Relaxed surfaces of MgSiAs2 (I-42d)

Miller indices refer to the conventional cell with roughly a = 5.9 Å, c = 10.7 Å. A slab's termination, or an adsorbate's site, needn't be the most stable one. Unless it was free, the lattice is the bulk crystal's, which may come from another functional.

A (110) slab with C added as an adsorbate (8 As, 1 C, 4 Mg and 4 Si atoms), relaxed in r2SCAN+rVV10 with the first 8 atoms held:
17
Lattice="6.7614 0 0 -1.5996 6.5695 0 0 0 20.8902" pbc="T T F"
As -0.66 5.615 5.616
As 3.696 2.718 6.027
Mg 3.204 0.111 6.39
Si 5.819 3.605 6.532
As 0.421 2.417 7.99
Mg -1.487 6.343 8.035
Si 2.663 3.205 8.078
As 2.815 5.546 8.366
As 3.607 2.317 10.057
Si 1.877 6.535 10.269
Mg -0.669 3.111 10.398
As -0.334 5.735 10.369
C 3.169 6.195 11.542
Si 6.509 0.21 11.857
Mg 2.219 2.95 12.16
As -0.111 2.259 12.821
As 3.6 5.114 12.965

A (110) slab (8 As, 4 Mg and 4 Si atoms), relaxed in r2SCAN+rVV10 with the first 8 atoms held:
16
Lattice="6.7614 0 0 -1.5996 6.5695 0 0 0 20.8902" pbc="T T F"
As -0.66 5.615 5.616
As 3.696 2.718 6.027
Mg 3.204 0.111 6.39
Si 5.819 3.605 6.532
As 0.421 2.417 7.99
Mg -1.487 6.343 8.035
Si 2.663 3.205 8.078
As 2.815 5.546 8.366
As 3.615 2.261 10.023
Si 1.863 6.489 10.311
Mg -0.685 3.057 10.356
As -0.379 5.701 10.402
Si 6.618 0.321 11.86
Mg 2.404 3.396 11.998
As 2.896 6.003 12.362
As 0.139 2.332 12.774
